Relaxed structures from a DFT study of N at the coincidence interface of Rh(111) with N-terminated wurtzite AlN(000-1)

They can include metastable forms and reference structures, such as a clean host or a free molecule. Learned potentials proposed many of the starting structures, and made any amorphous part.

A slab (Al36N37Rh83, net moment 8.9 μB), relaxed in r2SCAN with the first 30 atoms held:
156
Lattice="8.0621 4.6547 0 -8.0621 4.6547 0 0 0 36.51" pbc="T T F"
N -0.891 1.541 13.892
N -3.589 3.099 13.892
N 1.785 3.099 13.892
N -6.266 4.657 13.892
N -0.891 4.657 13.892
N 4.484 4.657 13.892
N -3.578 6.196 13.892
N 1.796 6.196 13.892
N -0.902 7.754 13.892
Al -2.676 1.566 14.522
Al 2.699 1.566 14.522
Al -0.02 3.099 14.522
Al 5.354 3.098 14.522
Al -2.675 4.632 14.522
Al 2.699 4.632 14.522
Al 0.012 6.221 14.522
Al 2.667 7.753 14.522
Al 0.012 9.287 14.522
Rh -0.451 0.773 16.915
Rh -4.474 3.101 16.915
Rh -1.79 3.099 16.866
Rh 0.9 3.101 16.915
Rh 3.584 3.099 16.866
Rh -5.821 5.422 16.915
Rh -3.138 5.429 16.915
Rh -0.447 5.422 16.915
Rh 2.237 5.428 16.915
Rh 4.928 5.422 16.915
Rh -1.787 7.756 16.915
Rh 0.897 7.754 16.866
N 0.001 3.099 6.497
N -2.686 7.754 6.497
N 2.688 7.754 6.497
N -2.686 4.651 6.666
N 2.688 4.651 6.666
N -5.374 6.202 6.665
N 0.001 6.202 6.666
N 5.376 6.202 6.666
N 0.001 9.305 6.665
Al -0.857 1.613 6.997
Al -3.657 3.099 6.997
Al 1.718 3.099 6.997
Al -6.232 4.586 6.997
Al -0.857 4.586 6.997
Al 4.518 4.586 6.997
Al -3.544 6.267 6.997
Al 1.83 6.267 6.997
Al -0.97 7.754 6.997
N -0.9 1.537 8.941
N -3.571 3.099 8.941
N 1.804 3.099 8.941
N -6.275 4.661 8.941
N -0.9 4.661 8.941
N 4.475 4.661 8.942
N -3.588 6.192 8.941
N 1.787 6.192 8.942
N -0.883 7.754 8.941
Al 0.001 3.099 9.47
Al -2.686 4.65 9.5
Al 2.689 4.65 9.5
Al -5.373 6.203 9.5
Al 0.001 6.203 9.5
Al 5.376 6.203 9.5
Al -2.687 7.754 9.47
Al 2.688 7.754 9.47
Al 0.001 9.305 9.5
N 0 3.099 11.398
N -2.685 4.649 11.414
N 2.689 4.649 11.414
N -5.373 6.203 11.414
N 0.002 6.204 11.414
N 5.377 6.204 11.414
N -2.688 7.754 11.398
N 2.687 7.754 11.398
N 0.002 9.304 11.414
Al -0.892 1.547 11.974
Al -3.586 3.099 11.974
Al 1.788 3.099 11.974
Al -6.267 4.651 11.974
Al -0.892 4.651 11.974
Al 4.482 4.651 11.974
Al -3.58 6.201 11.974
Al 1.795 6.202 11.974
Al -0.899 7.754 11.974
Rh -3.124 2.304 19.094
Rh -0.441 2.34 19.094
Rh 2.251 2.306 19.09
Rh -7.187 4.648 19.093
Rh -4.48 4.65 19.105
Rh -1.813 4.646 19.093
Rh 0.896 4.648 19.103
Rh 3.562 4.645 19.091
Rh 6.268 4.648 19.105
Rh -3.128 6.994 19.094
Rh -0.436 6.96 19.093
Rh 2.247 6.994 19.094
Rh -1.787 1.546 21.282
Rh 0.891 1.545 21.278
Rh -5.83 3.881 21.282
Rh -3.141 3.865 21.279
Rh -0.453 3.878 21.28
Rh 2.233 3.866 21.282
Rh 4.919 3.879 21.279
Rh -4.473 6.202 21.279
Rh -1.79 6.197 21.278
Rh 0.903 6.2 21.28
Rh 3.581 6.203 21.278
Rh -0.453 8.522 21.279
Rh -0.455 0.769 23.483
Rh -4.483 3.1 23.483
Rh -1.795 3.096 23.476
Rh 0.895 3.097 23.478
Rh 3.578 3.098 23.483
Rh -5.828 5.431 23.476
Rh -3.139 5.426 23.473
Rh -0.452 5.424 23.477
Rh 2.237 5.422 23.478
Rh 4.915 5.421 23.476
Rh -1.796 7.751 23.473
Rh 0.893 7.752 23.475
Rh -3.129 2.316 25.677
Rh -0.443 2.327 25.683
Rh 2.24 2.331 25.703
Rh -7.16 4.643 25.678
Rh -4.481 4.639 25.662
Rh -1.793 4.648 25.676
Rh 0.898 4.646 25.687
Rh 3.575 4.641 25.703
Rh 6.277 4.651 25.662
Rh -3.139 6.976 25.676
Rh -0.45 6.976 25.676
Rh 2.235 6.965 25.682
Rh -1.786 1.539 27.848
Rh 0.896 1.525 27.845
Rh -5.815 3.865 27.848
Rh -1.801 6.203 27.848
Rh 3.598 6.206 27.845
Rh -3.141 3.866 27.853
Rh -0.457 3.877 27.856
Rh 4.935 3.857 27.866
Rh -4.465 6.196 27.867
Rh 0.884 6.201 27.857
Rh -0.447 8.532 27.853
Rh 2.319 3.825 28
Rh -0.481 0.789 30.015
Rh -4.518 3.108 30.015
Rh -1.84 3.095 30.023
N 2.561 3.685 29.995
Rh -5.819 5.391 29.98
Rh -3.139 5.41 29.98
Rh 4.953 5.431 29.98
Rh -0.512 5.455 30.003
Rh -1.787 7.755 29.979
Rh 0.869 7.789 30.023
Rh 0.81 3.038 30.063
Rh 2.243 5.525 30.067
